Relaxed structures from a DFT study of gaseous Ir(CO)2(NO); name: dicarbonyl(nitrosyl)iridium

They can include metastable forms and fragments. An ion may have rearranged or come apart. Learned potentials proposed many of the starting structures.

The neutral form of Ir(CO)2(NO) (2 C, 1 Ir, 1 N and 3 O atoms, singlet), relaxed in ωB97X-D3(BJ):
7
pbc="F F F"
Ir -0.093 0.057 -0.22
C 0.813 1.14 1.083
O 1.341 1.837 1.809
C -0.034 -1.608 0.737
O -0.035 -2.624 1.247
N -0.775 0.466 -1.812
O -1.218 0.732 -2.843

The cation of Ir(CO)2(NO) (2 C, 1 Ir, 1 N and 3 O atoms, charge +1, doublet), relaxed in ωB97X-D3(BJ):
7
pbc="F F F"
Ir 0.017 0.6 -0.244
C 0.97 1.168 1.386
O 1.512 1.468 2.319
C -0.071 -1.125 0.398
O -0.14 -2.188 0.764
N -0.876 0.325 -1.905
O -1.412 -0.248 -2.717

The anion of Ir(CO)2(NO) (2 C, 1 Ir, 1 N and 3 O atoms, charge -1, doublet), relaxed in ωB97X-D3(BJ):
7
pbc="F F F"
Ir -0.126 -0.102 0.209
C 1.232 -0.739 -0.903
O 2.074 -1.131 -1.597
C -0.27 1.53 -0.686
O -0.357 2.543 -1.246
N -0.991 -0.814 1.64
O -1.563 -1.286 2.585
